Relaxed structures from a DFT study of Br on Se's site in free-standing monolayer GaSe

They can include metastable forms and reference structures, such as a clean host or a free molecule. Learned potentials proposed many of the starting structures, and made any amorphous part.

A slab (BrGa72Se71, charge +2, net moment 1 μB), relaxed in r2SCAN+rVV10:
144
Lattice="22.5035 0 0 -11.2517 19.4886 0 0 0 21" pbc="T T F"
Se 0.001 2.166 8.137
Se 3.767 2.162 8.103
Se 7.502 2.168 8.119
Se 11.251 2.167 8.116
Se 15.001 2.166 8.116
Se 18.737 2.161 8.101
Se -1.88 5.43 8.102
Se 1.881 5.43 8.104
Se 5.625 5.413 8.129
Se 9.372 5.407 8.14
Se 13.131 5.407 8.141
Se 16.879 5.413 8.127
Se -3.753 8.662 8.118
Se 0.001 8.661 8.126
Se 3.753 8.662 8.119
Se 7.494 8.662 8.14
Se 15.01 8.662 8.141
Se -5.628 11.909 8.116
Se -1.881 11.903 8.144
Se 1.881 11.903 8.144
Se 5.628 11.909 8.118
Se 9.373 11.916 8.141
Se 13.131 11.917 8.141
Se -7.503 15.156 8.119
Se -3.759 15.156 8.144
Se 3.759 15.156 8.141
Se 7.502 15.156 8.118
Se 11.251 15.159 8.128
Se -9.365 18.394 8.102
Se -5.627 18.406 8.126
Se -1.878 18.414 8.142
Se 1.878 18.414 8.139
Se 5.626 18.406 8.123
Se 9.365 18.393 8.103
Se 11.251 8.662 8.175
Se 0 15.158 8.176
Ga 1.9 3.262 9.215
Ga 20.605 3.262 9.213
Ga 11.252 19.461 9.214
Ga 3.751 -0.001 9.271
Ga 7.493 0.011 9.288
Ga 11.253 0.014 9.289
Ga 15.011 0.009 9.286
Ga 18.752 0 9.269
Ga 5.638 3.249 9.284
Ga 9.379 3.236 9.29
Ga 13.125 3.234 9.288
Ga 16.866 3.249 9.28
Ga -3.756 6.505 9.283
Ga 0 6.497 9.272
Ga 3.758 6.506 9.284
Ga 7.497 6.494 9.289
Ga 11.251 6.478 9.287
Ga 15.007 6.494 9.288
Ga -1.88 9.731 9.288
Ga 1.881 9.731 9.289
Ga -5.615 9.753 9.29
Ga 5.617 9.752 9.291
Ga 9.36 9.754 9.288
Ga 13.143 9.754 9.287
Ga -7.489 12.997 9.29
Ga -3.764 12.985 9.29
Ga 0 12.973 9.287
Ga 3.764 12.987 9.29
Ga 7.49 12.998 9.29
Ga 11.252 12.997 9.289
Ga -9.372 16.23 9.284
Ga -5.64 16.243 9.288
Ga 5.639 16.243 9.287
Ga 9.371 16.23 9.284
Ga -1.892 16.251 9.287
Ga 1.893 16.251 9.287
Ga 2.067 3.358 11.637
Ga 20.435 3.359 11.634
Ga 11.252 19.267 11.636
Ga 3.753 -0.002 11.703
Ga 7.492 0.01 11.721
Ga 11.253 0.014 11.723
Ga 15.012 0.009 11.719
Ga 18.75 -0.001 11.7
Ga 9.38 3.236 11.723
Ga 13.123 3.235 11.721
Ga 5.653 3.254 11.72
Ga 16.85 3.253 11.717
Ga 0 6.499 11.704
Ga 3.769 6.518 11.721
Ga 7.5 6.496 11.724
Ga 11.251 6.478 11.725
Ga 15.004 6.495 11.722
Ga 18.735 6.517 11.719
Ga -1.879 9.73 11.721
Ga 1.88 9.73 11.722
Ga -5.617 9.754 11.723
Ga 5.618 9.753 11.724
Ga 9.36 9.754 11.727
Ga 13.143 9.754 11.726
Ga -7.489 12.995 11.723
Ga -3.764 12.985 11.724
Ga 0 12.973 11.727
Ga 3.763 12.986 11.725
Ga 7.49 12.996 11.723
Ga 11.252 12.994 11.724
Ga -5.64 16.244 11.721
Ga 5.639 16.244 11.72
Ga 9.367 16.214 11.72
Ga 13.135 16.214 11.72
Ga -1.892 16.251 11.726
Ga 1.893 16.251 11.726
Br 0.001 2.166 12.747
Se 11.252 8.662 12.84
Se 0 15.158 12.838
Se 3.755 2.163 12.891
Se 7.502 2.166 12.896
Se 11.252 2.167 12.898
Se 15.002 2.166 12.893
Se 18.748 2.163 12.888
Se -1.876 5.418 12.891
Se 1.876 5.418 12.89
Se 5.625 5.413 12.886
Se 9.373 5.407 12.874
Se 13.131 5.406 12.871
Se 16.879 5.412 12.883
Se 0 8.648 12.88
Se -3.752 8.662 12.896
Se 3.752 8.662 12.898
Se 7.494 8.662 12.876
Se 15.01 8.661 12.873
Se -5.628 11.908 12.899
Se -1.88 11.901 12.871
Se 1.88 11.901 12.871
Se 5.628 11.909 12.899
Se 9.373 11.916 12.875
Se 13.131 11.916 12.874
Se -7.502 15.157 12.896
Se -3.761 15.158 12.871
Se 3.761 15.159 12.872
Se 7.501 15.157 12.896
Se 11.251 15.159 12.885
Se -9.372 18.403 12.891
Se -5.638 18.413 12.879
Se -1.88 18.415 12.871
Se 1.881 18.415 12.872
Se 5.638 18.413 12.878
Se 9.372 18.404 12.888

A slab (BrGa72Se71, charge +1), relaxed in r2SCAN+rVV10:
144
Lattice="22.5035 0 0 -11.2517 19.4886 0 0 0 21" pbc="T T F"
Se 0 2.165 8.141
Se 3.771 2.161 8.107
Se 7.508 2.166 8.133
Se 11.252 2.165 8.135
Se 14.996 2.166 8.132
Se 18.732 2.161 8.109
Se -1.882 5.433 8.108
Se 1.881 5.432 8.111
Se 5.633 5.417 8.134
Se 9.379 5.415 8.134
Se 13.125 5.414 8.134
Se 16.871 5.417 8.134
Se -3.754 8.667 8.131
Se 0 8.669 8.13
Se 3.754 8.668 8.131
Se 7.504 8.663 8.134
Se 11.252 8.662 8.135
Se 15 8.663 8.134
Se -5.626 11.91 8.135
Se -1.875 11.912 8.134
Se 1.876 11.912 8.134
Se 5.626 11.91 8.135
Se 9.376 11.907 8.134
Se 13.127 11.907 8.134
Se -7.498 15.152 8.131
Se -3.749 15.157 8.134
Se 0.001 15.158 8.136
Se 3.749 15.157 8.135
Se 7.498 15.152 8.133
Se 11.252 15.151 8.134
Se -9.362 18.391 8.111
Se -5.619 18.402 8.132
Se -1.873 18.405 8.134
Se 1.874 18.405 8.135
Se 5.62 18.402 8.132
Se 9.363 18.391 8.11
Ga 1.903 3.262 9.215
Ga 20.602 3.264 9.213
Ga 11.251 19.459 9.216
Ga 7.51 0 9.294
Ga 11.252 0 9.297
Ga 14.994 0 9.294
Ga 5.643 3.253 9.286
Ga 9.383 3.253 9.296
Ga 13.121 3.252 9.297
Ga 16.859 3.254 9.287
Ga -0.001 6.507 9.273
Ga 3.765 6.51 9.287
Ga 7.512 6.502 9.296
Ga 11.252 6.499 9.297
Ga 14.991 6.503 9.296
Ga 18.739 6.509 9.286
Ga 5.633 9.748 9.296
Ga 9.379 9.743 9.297
Ga 13.125 9.743 9.297
Ga 16.871 9.747 9.296
Ga -1.879 9.751 9.293
Ga 1.88 9.751 9.293
Ga -3.751 12.992 9.297
Ga 0 12.994 9.296
Ga 3.751 12.992 9.297
Ga 7.502 12.985 9.296
Ga 11.252 12.98 9.296
Ga 15.002 12.985 9.296
Ga -5.622 16.233 9.293
Ga -1.874 16.24 9.297
Ga 1.874 16.24 9.297
Ga 5.622 16.234 9.294
Ga 9.373 16.222 9.288
Ga 13.132 16.221 9.287
Ga -7.492 19.485 9.273
Ga 7.492 19.483 9.273
Ga 2.069 3.356 11.636
Ga 20.429 3.363 11.634
Ga 11.253 19.266 11.637
Ga 7.509 -0.001 11.725
Ga 11.252 0 11.73
Ga 14.996 0 11.726
Ga 5.658 3.258 11.722
Ga 9.384 3.254 11.729
Ga 13.119 3.253 11.729
Ga 16.844 3.258 11.722
Ga 0 6.508 11.704
Ga 3.776 6.52 11.722
Ga 7.514 6.504 11.728
Ga 11.252 6.5 11.73
Ga 14.989 6.504 11.728
Ga 18.728 6.521 11.722
Ga 5.634 9.749 11.728
Ga 9.379 9.743 11.73
Ga 13.124 9.743 11.73
Ga 16.87 9.749 11.728
Ga -1.878 9.75 11.724
Ga 1.879 9.75 11.725
Ga -3.75 12.992 11.729
Ga 0 12.994 11.728
Ga 3.751 12.992 11.729
Ga 7.502 12.983 11.728
Ga 11.252 12.977 11.728
Ga 15.002 12.984 11.728
Ga -5.622 16.234 11.725
Ga -1.874 16.24 11.729
Ga 1.874 16.24 11.729
Ga 5.622 16.235 11.725
Ga 9.369 16.207 11.723
Ga 13.136 16.205 11.722
Ga -7.49 19.485 11.704
Ga 7.492 19.482 11.704
Br 0.003 2.165 12.745
Se 3.757 2.163 12.89
Se 7.505 2.165 12.891
Se 11.251 2.165 12.893
Se 14.998 2.165 12.892
Se 18.747 2.162 12.887
Se -1.876 5.421 12.888
Se 1.876 5.419 12.884
Se 5.631 5.416 12.887
Se 9.378 5.415 12.893
Se 13.125 5.415 12.893
Se 16.874 5.416 12.887
Se -3.752 8.666 12.891
Se 0 8.653 12.88
Se 3.752 8.666 12.892
Se 7.503 8.663 12.893
Se 11.252 8.662 12.893
Se 15.001 8.663 12.893
Se -5.625 11.91 12.892
Se -1.874 11.908 12.89
Se 1.875 11.908 12.891
Se 5.626 11.91 12.892
Se 9.376 11.908 12.893
Se 13.128 11.908 12.893
Se -7.498 15.154 12.892
Se -3.751 15.159 12.891
Se 0 15.158 12.891
Se 3.752 15.159 12.891
Se 7.499 15.154 12.891
Se 11.252 15.153 12.887
Se -9.37 18.402 12.886
Se -5.633 18.41 12.88
Se -1.876 18.406 12.891
Se 1.877 18.406 12.891
Se 5.634 18.41 12.881
Se 9.372 18.403 12.887

A slab (BrGa72Se71, net moment 1 μB), relaxed in r2SCAN+rVV10:
144
Lattice="22.5035 0 0 -11.2517 19.4886 0 0 0 21" pbc="T T F"
Se -0.037 2.145 8.077
Se 3.783 2.153 8.057
Se 7.501 2.173 8.147
Se 11.248 2.167 8.141
Se 14.992 2.164 8.13
Se 18.729 2.16 8.115
Se -1.877 5.42 8.127
Se 1.881 5.448 8.057
Se 9.375 5.414 8.148
Se 13.124 5.415 8.137
Se 16.874 5.416 8.132
Se -3.75 8.664 8.133
Se 0.003 8.669 8.143
Se 3.757 8.658 8.147
Se 7.501 8.66 8.148
Se 11.252 8.662 8.141
Se 15.002 8.663 8.136
Se -5.625 11.911 8.139
Se -1.875 11.911 8.135
Se 1.876 11.908 8.141
Se 5.625 11.906 8.141
Se 9.376 11.907 8.137
Se 13.128 11.909 8.136
Se -7.499 15.158 8.133
Se -3.749 15.158 8.135
Se -0.001 15.158 8.137
Se 3.747 15.154 8.136
Se 7.495 15.15 8.13
Se 11.252 15.154 8.132
Se -9.372 18.402 8.127
Se -5.619 18.405 8.144
Se -1.877 18.408 8.141
Se 1.87 18.405 8.136
Se 5.616 18.4 8.13
Se 9.36 18.389 8.115
Se 5.625 5.413 8.174
Ga 20.619 3.24 9.233
Ga 1.881 3.251 9.184
Ga 11.24 19.485 9.233
Ga 3.756 0.027 9.272
Ga 7.506 0.015 9.303
Ga 11.248 0.002 9.3
Ga 14.994 0 9.292
Ga 5.591 3.247 9.326
Ga 9.37 3.247 9.307
Ga 13.12 3.249 9.296
Ga 16.861 3.25 9.286
Ga -3.755 6.5 9.29
Ga 0.026 6.488 9.272
Ga 3.732 6.468 9.325
Ga 7.504 6.498 9.317
Ga 11.249 6.496 9.302
Ga 14.997 6.498 9.295
Ga -5.625 9.745 9.296
Ga -1.874 9.748 9.296
Ga 1.89 9.741 9.303
Ga 5.622 9.74 9.307
Ga 9.375 9.742 9.302
Ga 13.126 9.744 9.298
Ga -7.501 12.993 9.296
Ga -3.747 12.995 9.297
Ga 0.001 12.992 9.298
Ga 3.751 12.988 9.3
Ga 7.499 12.986 9.296
Ga 11.251 12.987 9.295
Ga -9.375 16.235 9.29
Ga -5.622 16.241 9.296
Ga -1.875 16.242 9.298
Ga 1.873 16.239 9.296
Ga 5.621 16.234 9.292
Ga 9.37 16.226 9.286
Ga 7.491 19.483 9.276
Ga 2.658 3.7 11.403
Ga 3.756 0.04 11.707
Ga 7.508 0.014 11.736
Ga 11.25 0.001 11.732
Ga 14.995 -0.001 11.723
Ga 9.385 3.247 11.739
Ga 13.125 3.25 11.727
Ga 16.854 3.252 11.718
Ga 20.515 3.295 11.661
Ga -3.756 6.502 11.722
Ga 0.037 6.481 11.706
Ga 7.514 6.504 11.747
Ga 11.254 6.498 11.733
Ga 14.999 6.499 11.726
Ga -5.624 9.745 11.728
Ga -1.87 9.746 11.725
Ga 1.89 9.744 11.736
Ga 9.379 9.746 11.733
Ga 13.128 9.745 11.729
Ga 5.629 9.752 11.739
Ga -7.5 12.994 11.728
Ga -3.746 12.995 11.729
Ga 0.001 12.993 11.729
Ga 3.751 12.99 11.732
Ga 7.502 12.99 11.727
Ga 11.253 12.988 11.726
Ga -9.374 16.233 11.722
Ga -5.621 16.244 11.725
Ga -1.874 16.241 11.729
Ga 1.873 16.239 11.728
Ga 5.622 16.235 11.723
Ga 9.368 16.218 11.718
Ga 11.235 19.368 11.661
Ga 7.49 19.482 11.707
Ga 5.636 3.249 11.76
Ga 3.756 6.504 11.76
Br -0.049 2.137 12.774
Se 3.767 2.145 12.943
Se 7.54 2.16 12.918
Se 11.265 2.165 12.894
Se 15 2.163 12.888
Se 18.737 2.161 12.876
Se -1.865 5.403 12.866
Se 1.865 5.438 12.942
Se 5.647 5.426 12.911
Se 9.39 5.415 12.9
Se 13.133 5.414 12.89
Se 16.879 5.413 12.883
Se -3.746 8.659 12.887
Se 0 8.65 12.872
Se 3.765 8.698 12.918
Se 7.509 8.673 12.9
Se 11.257 8.665 12.892
Se 15.006 8.663 12.888
Se -5.624 11.911 12.886
Se -1.874 11.909 12.89
Se 1.873 11.913 12.892
Se 5.632 11.921 12.894
Se 9.38 11.915 12.89
Se 13.129 11.912 12.888
Se -7.502 15.163 12.887
Se -3.751 15.159 12.89
Se 0 15.158 12.889
Se 3.75 15.159 12.888
Se 7.498 15.157 12.888
Se 11.251 15.159 12.883
Se -9.381 18.421 12.866
Se -5.636 18.411 12.872
Se -1.874 18.402 12.892
Se 1.877 18.404 12.888
Se 5.626 18.406 12.878
Se 9.365 18.394 12.877

A slab (BrGa72Se71, net moment 1 μB), relaxed in r2SCAN+rVV10:
144
Lattice="22.5035 0 0 -11.2517 19.4886 0 0 0 21" pbc="T T F"
Se 18.68 2.111 7.853
Se -1.864 5.505 7.852
Se -0.062 2.201 8.031
Se 7.479 2.165 8.019
Se 11.231 2.163 7.99
Se 14.972 2.16 7.971
Se 5.616 5.415 8.028
Se 9.363 5.415 8.007
Se 13.114 5.416 7.973
Se 16.875 5.416 7.956
Se -3.76 8.691 7.971
Se 0.011 8.673 8.004
Se 3.748 8.652 8.029
Se 7.494 8.663 8.018
Se 11.241 8.668 7.996
Se 14.994 8.673 7.973
Se -5.634 11.93 7.99
Se -1.875 11.922 7.995
Se 1.88 11.912 8.013
Se 5.626 11.911 8.025
Se 9.372 11.916 8.018
Se 13.12 11.922 8.006
Se -7.511 15.178 8.019
Se -3.759 15.168 8.012
Se -0.002 15.16 8.007
Se 3.752 15.154 8.013
Se 7.509 15.166 8.029
Se 11.246 15.167 8.029
Se -5.641 18.415 8.035
Se -1.888 18.409 8.012
Se 1.865 18.4 7.995
Se 5.622 18.392 8.004
Se 3.713 2.173 8.1
Se 1.875 5.388 8.079
Se -9.401 18.437 8.099
Se 9.399 18.421 8.08
Ga 20.447 3.354 9.041
Ga 14.993 0.003 9.146
Ga 18.731 0.029 9.149
Ga 16.881 3.235 9.097
Ga 13.113 3.25 9.138
Ga -3.736 6.499 9.097
Ga -0.035 6.501 9.149
Ga 11.251 6.499 9.15
Ga 15.001 6.498 9.12
Ga 13.125 9.745 9.15
Ga -5.634 9.756 9.138
Ga -1.882 9.751 9.146
Ga 7.497 0.003 9.183
Ga 11.248 0.003 9.158
Ga -0.021 0.086 9.229
Ga 1.791 3.224 9.227
Ga 9.368 3.248 9.163
Ga 5.627 3.26 9.201
Ga 3.754 6.497 9.206
Ga 7.498 6.498 9.179
Ga 5.623 9.744 9.183
Ga 9.374 9.747 9.17
Ga 1.874 9.75 9.178
Ga -7.504 13.001 9.163
Ga -3.754 12.995 9.158
Ga -0.001 12.994 9.165
Ga 3.748 12.995 9.179
Ga 7.501 12.997 9.183
Ga 11.249 12.995 9.178
Ga -5.63 16.244 9.183
Ga -1.877 16.242 9.169
Ga 1.873 16.242 9.166
Ga 5.62 16.24 9.178
Ga 9.378 16.239 9.205
Ga 13.118 16.236 9.199
Ga -7.498 19.486 9.228
Ga 16.903 3.241 11.532
Ga 20.571 3.281 11.455
Ga -3.731 6.476 11.532
Ga 11.261 0.003 11.59
Ga 15.001 0.01 11.577
Ga 18.745 0.043 11.583
Ga 9.394 3.248 11.595
Ga 5.677 3.256 11.627
Ga 13.131 3.251 11.568
Ga -0.04 6.482 11.584
Ga 3.76 6.496 11.636
Ga 7.506 6.5 11.611
Ga 11.259 6.497 11.581
Ga 15.004 6.496 11.55
Ga -5.625 9.741 11.568
Ga -1.884 9.741 11.577
Ga 1.87 9.741 11.607
Ga 5.625 9.744 11.615
Ga 9.379 9.744 11.602
Ga 13.13 9.739 11.581
Ga -7.491 12.978 11.595
Ga -3.748 12.984 11.59
Ga -0.001 12.99 11.597
Ga 3.748 12.995 11.61
Ga 7.502 12.995 11.615
Ga 11.252 12.987 11.611
Ga -5.616 16.23 11.616
Ga -1.869 16.237 11.599
Ga 1.878 16.243 11.597
Ga 5.626 16.248 11.607
Ga 9.382 16.233 11.635
Ga 13.146 16.194 11.626
Ga -3.736 19.486 11.616
Ga 1.957 3.256 11.668
Ga 11.287 19.415 11.671
Ga -7.47 19.472 11.655
Se 11.267 2.169 12.748
Se 15.008 2.179 12.715
Se 18.756 2.195 12.733
Se -1.897 5.395 12.735
Se 13.138 5.416 12.727
Se 16.885 5.409 12.683
Se -3.758 8.65 12.714
Se -0.013 8.652 12.744
Se 11.258 8.659 12.748
Se 15.006 8.653 12.727
Se -5.621 11.896 12.748
Se -1.876 11.902 12.748
Se 1.883 18.411 12.749
Se 5.628 18.423 12.744
Se 3.824 2.164 12.803
Se 7.538 2.163 12.78
Se 1.852 5.419 12.781
Se 5.64 5.418 12.792
Se 9.389 5.414 12.753
Se 3.746 8.664 12.781
Se 7.506 8.664 12.769
Se 1.871 11.909 12.766
Se 5.624 11.912 12.771
Se 9.377 11.905 12.769
Se 13.133 11.899 12.753
Se -7.48 15.128 12.778
Se -3.739 15.146 12.76
Se 11.256 15.145 12.791
Se 0.005 15.155 12.757
Se 3.75 15.163 12.766
Se 7.497 15.162 12.781
Se -9.337 18.345 12.804
Se -5.595 18.389 12.796
Se -1.859 18.403 12.76
Se 9.36 18.426 12.781
Br 0.32 1.982 13.148

A slab (BrGa72Se71, net moment 1 μB), relaxed in r2SCAN+rVV10:
144
Lattice="22.5035 0 0 -11.2517 19.4886 0 0 0 21" pbc="T T F"
Se 0.041 2.142 8.071
Se 3.78 2.157 8.112
Se 7.517 2.162 8.129
Se 11.261 2.164 8.142
Se 15.007 2.171 8.148
Se 18.725 2.152 8.059
Se -1.877 5.444 8.058
Se 1.881 5.418 8.125
Se 5.634 5.413 8.132
Se 9.384 5.412 8.138
Se 13.133 5.412 8.149
Se -3.753 8.655 8.148
Se 0.001 8.666 8.144
Se 3.755 8.661 8.134
Se 7.506 8.661 8.137
Se 11.257 8.659 8.142
Se 15.007 8.657 8.149
Se -5.62 11.903 8.142
Se -1.871 11.905 8.143
Se 1.879 11.909 8.137
Se 5.629 11.908 8.14
Se 9.38 11.906 8.138
Se 13.132 11.904 8.139
Se -7.49 15.147 8.13
Se -3.741 15.151 8.137
Se 0.007 15.154 8.138
Se 3.754 15.155 8.137
Se 7.504 15.155 8.134
Se 11.256 15.151 8.132
Se -9.354 18.385 8.112
Se -5.61 18.397 8.129
Se -1.864 18.402 8.137
Se 1.882 18.405 8.143
Se 5.623 18.403 8.144
Se 9.376 18.399 8.126
Se 16.883 5.411 8.177
Ga -1.875 3.248 9.186
Ga 1.889 3.236 9.228
Ga -11.235 19.483 9.228
Ga 11.261 0 9.301
Ga 15.003 0.013 9.305
Ga 18.752 0.026 9.273
Ga 5.647 3.247 9.285
Ga 9.388 3.247 9.297
Ga 13.138 3.245 9.309
Ga 16.916 3.244 9.328
Ga -3.728 6.466 9.328
Ga -0.022 6.484 9.273
Ga 3.759 6.498 9.289
Ga 7.511 6.496 9.295
Ga 11.259 6.494 9.303
Ga 15.003 6.496 9.319
Ga -5.617 9.737 9.309
Ga -1.886 9.738 9.305
Ga 1.878 9.744 9.297
Ga 5.63 9.742 9.297
Ga 9.382 9.741 9.299
Ga 13.133 9.739 9.303
Ga -7.494 12.983 9.297
Ga -3.746 12.985 9.301
Ga 0.003 12.989 9.299
Ga 3.752 12.992 9.298
Ga 7.505 12.99 9.297
Ga 11.257 12.985 9.295
Ga -9.365 16.223 9.285
Ga -5.616 16.23 9.291
Ga -1.867 16.236 9.297
Ga 1.88 16.239 9.299
Ga 5.627 16.239 9.297
Ga 9.38 16.233 9.289
Ga -7.486 19.48 9.273
Ga -3.737 19.486 9.291
Ga 19.846 3.7 11.401
Ga 11.258 -0.001 11.733
Ga 15 0.011 11.737
Ga 18.753 0.037 11.707
Ga 5.653 3.249 11.717
Ga 9.382 3.248 11.727
Ga 13.122 3.244 11.741
Ga 1.997 3.293 11.655
Ga -0.032 6.478 11.707
Ga 3.76 6.499 11.721
Ga 7.508 6.497 11.727
Ga 11.253 6.495 11.735
Ga 14.993 6.502 11.749
Ga -1.886 9.741 11.737
Ga 1.874 9.744 11.726
Ga 5.629 9.742 11.729
Ga 9.38 9.743 11.73
Ga 13.128 9.744 11.735
Ga -5.625 9.751 11.741
Ga -7.498 12.988 11.728
Ga -3.746 12.988 11.733
Ga 0.004 12.99 11.73
Ga 3.751 12.992 11.73
Ga 7.505 12.992 11.729
Ga 11.255 12.987 11.727
Ga -9.363 16.217 11.717
Ga -5.617 16.233 11.722
Ga -1.868 16.237 11.728
Ga 1.879 16.239 11.73
Ga 5.626 16.242 11.726
Ga 9.379 16.231 11.721
Ga 11.274 19.362 11.656
Ga -7.485 19.48 11.704
Ga -3.739 19.485 11.722
Ga 16.869 3.246 11.762
Ga -3.753 6.504 11.762
Br 0.053 2.135 12.762
Se 18.74 2.142 12.941
Se 3.771 2.157 12.876
Se 7.507 2.16 12.886
Se 11.242 2.162 12.895
Se 14.967 2.157 12.92
Se -1.862 5.437 12.942
Se 1.869 5.398 12.866
Se 5.629 5.409 12.882
Se 9.374 5.411 12.891
Se 13.116 5.412 12.902
Se 16.86 5.424 12.911
Se 0.005 8.647 12.872
Se -3.761 8.697 12.92
Se 3.751 8.655 12.887
Se 7.502 8.66 12.889
Se 11.25 8.663 12.894
Se 14.998 8.672 12.902
Se -5.628 11.92 12.895
Se -1.868 11.911 12.893
Se 1.879 11.906 12.891
Se 5.629 11.908 12.888
Se 9.379 11.91 12.889
Se 13.128 11.913 12.891
Se -7.494 15.156 12.887
Se -3.746 15.158 12.888
Se 0.005 15.155 12.89
Se 3.756 15.156 12.891
Se 7.507 15.161 12.887
Se 11.257 15.158 12.882
Se -9.359 18.393 12.875
Se -5.622 18.404 12.877
Se -1.873 18.402 12.888
Se 1.878 18.399 12.893
Se 5.641 18.409 12.872
Se 9.387 18.42 12.866

A slab (BrGa72Se71, charge +1), relaxed in HSE06:
144
Lattice="22.6561 0 0 -11.328 19.6207 0 0 0 21" pbc="T T F"
Se 0.001 2.18 8.144
Se 3.796 2.176 8.105
Se 7.558 2.181 8.124
Se 11.328 2.18 8.125
Se 15.099 2.181 8.124
Se 18.862 2.176 8.105
Se -1.894 5.469 8.105
Se 1.895 5.469 8.107
Se 5.67 5.453 8.126
Se 9.443 5.451 8.124
Se 13.214 5.451 8.124
Se 16.987 5.454 8.126
Se -3.779 8.725 8.124
Se 0.001 8.726 8.124
Se 3.78 8.725 8.124
Se 7.554 8.722 8.124
Se 11.329 8.72 8.124
Se 15.103 8.722 8.124
Se -5.663 11.991 8.126
Se -1.888 11.992 8.125
Se 1.889 11.992 8.125
Se 5.665 11.991 8.125
Se 9.44 11.988 8.124
Se 13.217 11.988 8.124
Se -7.549 15.255 8.124
Se -3.774 15.26 8.125
Se 0.001 15.261 8.125
Se 3.776 15.26 8.125
Se 7.55 15.256 8.124
Se 11.329 15.254 8.126
Se -9.427 18.517 8.106
Se -5.659 18.528 8.125
Se -1.886 18.53 8.125
Se 1.887 18.531 8.125
Se 5.66 18.529 8.124
Se 9.428 18.517 8.105
Ga 1.918 3.287 9.206
Ga 20.741 3.287 9.204
Ga 11.328 19.589 9.206
Ga 7.561 0 9.278
Ga 11.329 0.001 9.28
Ga 15.097 0 9.278
Ga 5.683 3.277 9.274
Ga 9.447 3.275 9.28
Ga 13.21 3.275 9.28
Ga 16.974 3.277 9.273
Ga 7.564 6.547 9.279
Ga 11.328 6.544 9.28
Ga 15.093 6.547 9.28
Ga 0 6.551 9.261
Ga 3.792 6.554 9.274
Ga 18.866 6.553 9.274
Ga -1.891 9.817 9.279
Ga 1.893 9.817 9.279
Ga 5.672 9.814 9.28
Ga 9.443 9.809 9.28
Ga 13.214 9.809 9.28
Ga 16.985 9.814 9.28
Ga -3.776 13.08 9.281
Ga 0.001 13.082 9.28
Ga 3.777 13.08 9.28
Ga 7.553 13.073 9.28
Ga 11.329 13.067 9.279
Ga 15.104 13.073 9.28
Ga -5.66 16.344 9.279
Ga -1.886 16.35 9.28
Ga 1.887 16.35 9.28
Ga 5.661 16.344 9.278
Ga 9.437 16.332 9.273
Ga 13.221 16.331 9.274
Ga -7.543 19.616 9.262
Ga 7.544 19.616 9.262
Ga 20.563 3.389 11.648
Ga 7.56 0 11.734
Ga 11.328 0.001 11.737
Ga 15.097 0 11.735
Ga 5.7 3.281 11.734
Ga 9.449 3.276 11.737
Ga 13.208 3.276 11.737
Ga 16.955 3.281 11.734
Ga 2.088 3.383 11.651
Ga 7.567 6.548 11.736
Ga 11.328 6.544 11.737
Ga 15.09 6.549 11.737
Ga 0 6.553 11.717
Ga 3.804 6.566 11.734
Ga 18.852 6.567 11.734
Ga -1.89 9.817 11.735
Ga 1.892 9.817 11.735
Ga 5.673 9.815 11.737
Ga 9.443 9.809 11.737
Ga 13.213 9.809 11.737
Ga 16.983 9.815 11.737
Ga -3.776 13.08 11.737
Ga 0.001 13.082 11.737
Ga 3.777 13.08 11.737
Ga 7.553 13.071 11.737
Ga 11.329 13.064 11.736
Ga 15.104 13.07 11.737
Ga -5.659 16.344 11.735
Ga -1.886 16.35 11.737
Ga 1.887 16.35 11.737
Ga 5.661 16.345 11.734
Ga 9.433 16.314 11.734
Ga 13.226 16.313 11.734
Ga 11.33 19.39 11.65
Ga -7.54 19.615 11.717
Ga 7.542 19.614 11.717
Br 0.001 2.181 12.755
Se 3.786 2.178 12.895
Se 7.559 2.179 12.894
Se 11.328 2.18 12.894
Se 15.097 2.179 12.895
Se 18.87 2.178 12.894
Se -1.891 5.46 12.895
Se 1.891 5.458 12.892
Se 5.671 5.454 12.891
Se 9.443 5.452 12.894
Se 13.214 5.452 12.894
Se 16.985 5.454 12.891
Se -3.778 8.727 12.895
Se 0.001 8.713 12.885
Se 3.779 8.726 12.895
Se 7.555 8.722 12.894
Se 11.328 8.72 12.894
Se 15.102 8.722 12.895
Se -5.663 11.991 12.894
Se -1.887 11.99 12.892
Se 1.888 11.99 12.892
Se 5.665 11.991 12.894
Se 9.44 11.988 12.894
Se 13.217 11.988 12.894
Se -7.547 15.255 12.895
Se -3.776 15.261 12.893
Se 0.001 15.261 12.892
Se 3.777 15.262 12.892
Se 7.549 15.256 12.894
Se 11.329 15.253 12.891
Se -9.432 18.523 12.893
Se -5.669 18.534 12.885
Se -1.888 18.531 12.893
Se 1.889 18.531 12.892
Se 5.67 18.534 12.885
Se 9.435 18.524 12.894
